Relaxed structures from a DFT study of these cases:
- the reaction Mg* + Cl* + HCOOH(g) → Mg(HCOO)* + HCl(g) at a top Mg atom (originally bonded to 5 Cl) on MgCl2(10-14)
- the reaction Mg(HCOO)* + Cl* → Mg vacancy + MgCl(HCOO)(g) at a top Mg atom (originally bonded to 5 Cl) on MgCl2(10-14)
- the reaction Mg* + 2 Cl* → Mg vacancy + MgCl2(g) at a top Mg atom (originally bonded to 5 Cl) on MgCl2(10-14)
- the reaction Mg* + 2 Cl* + HCOOH(g) → Mg vacancy + MgCl(HCOO)(g) + HCl(g) at a top Mg atom (originally bonded to 5 Cl) on MgCl2(10-14)
- the etch reaction MgCl2(s) + HCOOH(g) → MgCl(HCOO)(g) + HCl(g) of bulk MgCl2 (R-3m)
- a top Mg atom (originally bonded to 5 Cl) carrying 1 HCOO (the surface has 1 Cl fewer) on MgCl2(10-14)

They can include metastable forms and reference structures, such as a clean host or a free molecule. Learned potentials proposed many of the starting structures, and made any amorphous part.

A slab (1 C, 47 Cl, 1 H, 24 Mg and 2 O atoms), relaxed in r2SCAN+rVV10 with the first 18 atoms held:
75
Lattice="13.0282 0 0 -5.1109 11.9838 0 0 0 27.5" pbc="T T F"
Cl 9.892 1.832 6.002
Cl 6.869 3.83 6.003
Cl 3.846 5.826 6.003
Cl 0.823 7.823 6.002
Cl -2.2 9.82 6
Cl 7.805 11.818 6
Cl 5.068 1.102 6.438
Cl 2.045 3.099 6.439
Cl -0.978 5.096 6.438
Cl 9.027 7.093 6.437
Cl 6.004 9.091 6.437
Cl 2.981 11.088 6.437
Mg 7.574 1.609 6.532
Mg 4.551 3.606 6.533
Mg 1.528 5.603 6.533
Mg -1.496 7.6 6.531
Mg 8.51 9.597 6.531
Mg 5.486 11.595 6.531
Mg 4.966 0.936 8.916
Mg 1.926 2.92 8.919
Mg -1.101 4.924 8.947
Cl 6.46 6.524 8.94
Mg 8.917 6.921 8.913
Mg 5.902 8.944 8.913
Mg 2.88 10.931 8.917
Cl 2.514 0.5 8.965
Cl 7.441 1.393 8.959
Cl -0.534 2.506 9.025
Cl 4.399 3.382 8.952
Cl 9.492 4.495 9.012
Cl 1.368 5.373 8.964
Cl -1.64 7.374 8.96
Cl 3.45 8.513 8.957
Cl 8.373 9.385 8.951
Cl 0.432 10.497 8.961
Cl 5.349 11.395 8.959
Cl 6.905 3.979 11.323
Cl 4.914 0.83 11.43
Cl 1.9 2.825 11.427
Cl 3.926 5.97 11.404
Mg 6.393 6.431 11.448
Cl 8.837 6.864 11.416
Cl 0.923 7.944 11.425
Cl 5.833 8.849 11.426
Cl -2.082 9.926 11.424
Cl 2.821 10.831 11.436
Mg 2.463 0.399 11.479
Mg -0.554 2.401 11.549
Cl -1.19 4.831 11.512
Mg 3.389 8.413 11.47
Mg 0.378 10.396 11.473
Cl 7.92 11.912 11.455
Mg 9.363 4.424 11.559
Cl 10.003 1.999 11.697
O 8.858 4.447 13.557
Mg 6.827 3.773 13.716
Mg 3.789 5.708 13.821
Mg 0.808 7.709 13.844
Mg -2.21 9.7 13.842
Cl 6.266 6.255 13.939
Mg 7.836 11.676 13.887
Cl 2.422 0.184 13.968
Cl -0.441 2.152 13.995
Cl 3.283 8.221 13.955
Cl 0.281 10.195 13.968
Mg 10.014 1.723 14.162
Cl 4.512 3.483 14.264
Cl 1.48 5.484 14.374
Cl -1.521 7.462 14.366
Cl 8.512 9.436 14.381
Cl 7.616 1.659 14.456
C 9.576 4.487 14.632
Cl 5.548 11.465 14.567
O 10.143 3.502 15.108
H 9.658 5.457 15.138

A slab (1 C, 47 Cl, 1 H, 24 Mg and 2 O atoms), relaxed in r2SCAN+rVV10 with the first 18 atoms held:
75
Lattice="13.0282 0 0 -5.1109 11.9838 0 0 0 27.5" pbc="T T F"
Cl 9.892 1.832 6.002
Cl 6.869 3.83 6.003
Cl 3.846 5.826 6.003
Cl 0.823 7.823 6.002
Cl -2.2 9.82 6
Cl 7.805 11.818 6
Cl 5.068 1.102 6.438
Cl 2.045 3.099 6.439
Cl -0.978 5.096 6.438
Cl 9.027 7.093 6.437
Cl 6.004 9.091 6.437
Cl 2.981 11.088 6.437
Mg 7.574 1.609 6.532
Mg 4.551 3.606 6.533
Mg 1.528 5.603 6.533
Mg -1.496 7.6 6.531
Mg 8.51 9.597 6.531
Mg 5.486 11.595 6.531
Mg 4.95 0.923 8.92
Mg 1.923 2.927 8.948
Cl 9.484 4.527 8.941
Mg -1.088 4.925 8.915
Mg 8.926 6.948 8.913
Mg 5.904 8.934 8.917
Mg 2.877 10.922 8.915
Cl 2.49 0.509 9.027
Cl 7.423 1.386 8.951
Cl -0.513 2.498 9.015
Cl 4.392 3.376 8.965
Cl 1.384 5.377 8.961
Cl 6.474 6.517 8.958
Cl -1.632 7.388 8.951
Cl 3.456 8.501 8.961
Cl 8.372 9.399 8.959
Cl 0.426 10.488 8.966
Cl 5.353 11.38 8.958
Cl 9.929 1.982 11.325
Cl 4.925 0.829 11.428
Cl 6.949 3.973 11.405
Mg 9.416 4.435 11.449
Cl -1.168 4.868 11.417
Cl 3.946 5.947 11.426
Cl 8.857 6.853 11.427
Cl 0.941 7.93 11.425
Cl 5.844 8.835 11.437
Cl 2.828 10.817 11.43
Cl 1.834 2.835 11.514
Mg 6.412 6.418 11.47
Mg 3.401 8.4 11.474
Cl -2.084 9.915 11.456
Mg 0.377 10.388 11.481
Mg 2.47 0.406 11.55
Mg -0.643 2.429 11.561
Cl 0 0.003 11.7
O 11.882 2.453 13.559
Mg 9.85 1.774 13.719
Mg 6.813 3.711 13.823
Mg 3.832 5.714 13.846
Mg 0.814 7.704 13.843
Cl 9.288 4.259 13.939
Mg -2.168 9.679 13.888
Cl 2.585 0.157 13.997
Cl 6.307 6.226 13.956
Cl 3.305 8.201 13.967
Cl 0.336 10.171 13.969
Mg 7.929 11.711 14.166
Cl 7.535 1.485 14.267
Cl 4.504 3.489 14.379
Cl 1.503 5.467 14.368
Cl -1.492 7.44 14.381
Cl 5.532 11.647 14.458
C -0.426 2.494 14.633
Cl 8.575 9.47 14.572
O 0.14 1.508 15.109
H -0.344 3.464 15.139

A slab (1 C, 47 Cl, 1 H, 24 Mg and 2 O atoms), relaxed in r2SCAN+rVV10 with the first 18 atoms held:
75
Lattice="13.0282 0 0 -5.1109 11.9838 0 0 0 27.5" pbc="T T F"
Cl 9.892 1.832 6.002
Cl 6.869 3.83 6.003
Cl 3.846 5.826 6.003
Cl 0.823 7.823 6.002
Cl -2.2 9.82 6
Cl 7.805 11.818 6
Cl 5.068 1.102 6.438
Cl 2.045 3.099 6.439
Cl -0.978 5.096 6.438
Cl 9.027 7.093 6.437
Cl 6.004 9.091 6.437
Cl 2.981 11.088 6.437
Mg 7.574 1.609 6.532
Mg 4.551 3.606 6.533
Mg 1.528 5.603 6.533
Mg -1.496 7.6 6.531
Mg 8.51 9.597 6.531
Mg 5.486 11.595 6.531
Mg 4.965 0.935 8.916
Mg 1.926 2.92 8.919
Mg -1.101 4.924 8.947
Cl 6.46 6.524 8.94
Mg 8.916 6.921 8.913
Mg 5.902 8.944 8.912
Mg 2.88 10.931 8.916
Cl 2.514 0.501 8.964
Cl 7.441 1.393 8.959
Cl -0.534 2.506 9.024
Cl 4.4 3.383 8.951
Cl 9.491 4.495 9.014
Cl 1.368 5.373 8.964
Cl -1.64 7.373 8.96
Cl 3.45 8.513 8.957
Cl 8.372 9.384 8.951
Cl 0.432 10.497 8.959
Cl 5.348 11.395 8.96
Cl 6.906 3.98 11.326
Cl 4.914 0.83 11.43
Cl 1.9 2.824 11.426
Cl 3.925 5.969 11.404
Mg 6.393 6.431 11.449
Cl 8.837 6.865 11.415
Cl 0.921 7.944 11.424
Cl 5.831 8.849 11.427
Cl -2.084 9.926 11.423
Cl 2.82 10.83 11.436
Mg 2.463 0.4 11.479
Mg -0.555 2.401 11.547
Cl -1.189 4.831 11.511
Mg 3.386 8.412 11.468
Mg 0.377 10.396 11.473
Cl 7.919 11.911 11.452
Mg 9.363 4.426 11.561
Cl 10.004 1.999 11.697
O 8.866 4.449 13.559
Mg 6.827 3.776 13.72
Mg 3.786 5.709 13.822
Mg 0.804 7.709 13.843
Mg -2.213 9.701 13.841
Cl 6.266 6.261 13.938
Mg 7.835 11.674 13.883
Cl 2.42 0.183 13.966
Cl -0.441 2.15 13.994
Cl 3.279 8.221 13.955
Cl 0.278 10.196 13.966
Mg 10.012 1.715 14.16
Cl 4.513 3.487 14.269
Cl 7.615 1.66 14.449
Cl 1.476 5.482 14.369
Cl -1.525 7.465 14.367
Cl 8.509 9.435 14.375
C 9.586 4.482 14.632
Cl 5.551 11.459 14.568
O 10.143 3.491 15.108
H 9.679 5.452 15.138

A slab (1 C, 47 Cl, 1 H, 24 Mg and 2 O atoms), relaxed in r2SCAN+rVV10 with the first 18 atoms held:
75
Lattice="13.0282 0 0 -5.1109 11.9838 0 0 0 27.5" pbc="T T F"
Cl 9.892 1.832 6.002
Cl 6.869 3.83 6.003
Cl 3.846 5.826 6.003
Cl 0.823 7.823 6.002
Cl -2.2 9.82 6
Cl 7.805 11.818 6
Cl 5.068 1.102 6.438
Cl 2.045 3.099 6.439
Cl -0.978 5.096 6.438
Cl 9.027 7.093 6.437
Cl 6.004 9.091 6.437
Cl 2.981 11.088 6.437
Mg 7.574 1.609 6.532
Mg 4.551 3.606 6.533
Mg 1.528 5.603 6.533
Mg -1.496 7.6 6.531
Mg 8.51 9.597 6.531
Mg 5.486 11.595 6.531
Mg 4.955 0.936 8.918
Mg 1.925 2.92 8.927
Mg -1.095 4.915 8.927
Mg 8.919 6.925 8.918
Cl 3.448 8.509 8.948
Mg 5.901 8.938 8.913
Mg 2.88 10.934 8.913
Cl 2.497 0.504 8.984
Cl 7.435 1.396 8.958
Cl -0.53 2.487 9.009
Cl 4.399 3.384 8.957
Cl 9.486 4.494 8.984
Cl 1.374 5.371 8.96
Cl 6.465 6.518 8.959
Cl -1.639 7.373 8.956
Cl 8.37 9.386 8.957
Cl 0.432 10.503 8.959
Cl 5.352 11.39 8.96
Cl 4.905 0.847 11.427
Cl 1.873 2.826 11.448
Cl 6.946 3.995 11.415
Cl -1.162 4.831 11.447
Cl 3.927 5.961 11.421
Cl 8.856 6.844 11.426
Cl 0.915 7.951 11.422
Cl 5.823 8.845 11.428
Cl -2.077 9.956 11.416
Cl 2.825 10.825 11.428
Mg 2.453 0.412 11.508
Mg -0.593 2.394 11.533
Mg 9.418 4.417 11.507
Mg 6.404 6.432 11.472
Mg 3.375 8.399 11.453
Mg 0.378 10.414 11.472
Cl 9.958 1.964 11.604
Cl 7.901 11.93 11.604
Mg 6.738 3.768 13.826
Mg 3.772 5.747 13.845
Mg 0.78 7.725 13.846
Mg -2.203 9.677 13.827
Cl 2.488 0.229 14.027
Cl -0.679 2.262 13.974
Cl 9.236 4.378 14.026
Cl 6.254 6.264 13.955
Cl 3.277 8.25 13.952
Cl 0.283 10.212 13.955
Mg 9.78 1.986 14.098
Mg 7.992 11.772 14.097
Cl 7.416 1.54 14.169
Cl 8.51 9.424 14.17
Cl 4.439 3.53 14.39
Cl 1.465 5.51 14.376
Cl -1.519 7.471 14.393
O 10.102 0.889 15.655
O 6.857 11.64 15.655
C 10.969 0.174 16.205
H 5.724 11.955 17.278

A molecule (1 C, 1 Cl, 1 H, 1 Mg and 2 O atoms), relaxed in r2SCAN+rVV10:
6
pbc="F F F"
Mg 0.614 0.948 0.14
Cl 1.794 2.762 0.403
O 0.064 -0.513 -1.107
C -0.622 -0.958 -0.14
O -0.636 -0.367 0.979
H -1.214 -1.872 -0.275
